Relaxed structures from a DFT study of the reaction BH3* → BH2* + H* on Rh(111) precovered with 23.8 B per nm²

They can include metastable forms and reference structures, such as a clean host or a free molecule. Learned potentials proposed many of the starting structures, and made any amorphous part.

A slab (B24Rh64), relaxed in rev-vdW-DF2 with the first 32 atoms held:
88
Lattice="10.7803 0 0 -5.3901 9.336 0 0 0 25" pbc="T T F"
Rh 0 1.556 6
Rh 2.695 1.556 6
Rh 5.39 1.556 6
Rh 8.085 1.556 6
Rh -1.347 3.89 6
Rh 1.347 3.89 6
Rh 4.043 3.89 6
Rh 6.738 3.89 6
Rh -2.695 6.224 6
Rh 0 6.224 6
Rh 2.695 6.224 6
Rh 5.39 6.224 6
Rh -4.043 8.558 6
Rh -1.348 8.558 6
Rh 1.348 8.558 6
Rh 4.043 8.558 6
Rh 1.347 0.778 8.2
Rh 4.043 0.778 8.2
Rh 6.738 0.778 8.2
Rh 9.433 0.778 8.2
Rh 0 3.112 8.2
Rh 2.695 3.112 8.2
Rh 5.39 3.112 8.2
Rh 8.085 3.112 8.2
Rh -1.347 5.446 8.2
Rh 1.347 5.446 8.2
Rh 4.043 5.446 8.2
Rh 6.738 5.446 8.2
Rh -2.695 7.78 8.2
Rh 0 7.78 8.2
Rh 2.695 7.78 8.2
Rh 5.39 7.78 8.2
Rh -1.312 2.352 10.335
Rh 4.08 2.355 10.292
Rh 6.722 2.387 10.287
Rh -0.013 4.698 10.294
Rh 8.094 0.022 10.403
Rh -2.682 4.647 10.41
Rh -4.043 7.001 10.422
Rh -1.328 6.99 10.401
Rh 1.353 7.023 10.384
Rh -2.643 9.285 10.447
Rh 5.398 0.012 10.539
Rh 1.371 2.301 10.471
Rh 2.706 4.665 10.495
Rh 4.038 7.005 10.488
Rh 0.012 0.009 10.57
Rh 5.396 4.664 10.769
B 9.103 1.163 12.006
B 2.724 3.047 11.968
B 6.902 3.578 12.017
B -1.385 5.493 11.952
B 5.386 6.51 12.021
B 1.454 8.38 11.961
B 1.632 0.708 12.059
B 3.92 4.716 12.361
Rh 3.866 1.279 12.547
Rh 0.802 3.945 12.493
Rh 7 1.248 12.561
Rh -1.887 3.274 12.729
Rh 2.277 6.163 12.7
Rh -1.762 7.934 12.772
Rh 7.36 5.577 12.881
Rh 3.571 8.546 12.908
Rh -4.425 8.191 13.021
Rh -0.002 1.39 13.323
Rh 5.537 3.343 13.511
Rh 4.719 6.001 13.949
Rh 2.953 3.643 14.032
Rh -0.799 5.578 13.988
Rh 0.898 8.373 13.966
B 5.634 1.237 14.087
B -0.412 3.419 14.207
B 4.972 9.087 14.382
B 4.434 0.124 14.645
B 4.147 1.97 14.592
B 1.108 2.722 14.608
B 1.217 6.103 14.575
B 6.667 6.477 14.618
B -2.437 6.876 14.626
B 0.927 4.421 14.705
B 2.517 7.157 14.672
B -0.851 7.587 14.692
Rh 2.318 0.948 14.754
B 3.953 7.814 14.966
B 5.551 7.628 15.272
B -3.655 8.007 15.347
B -2.109 8.47 15.373
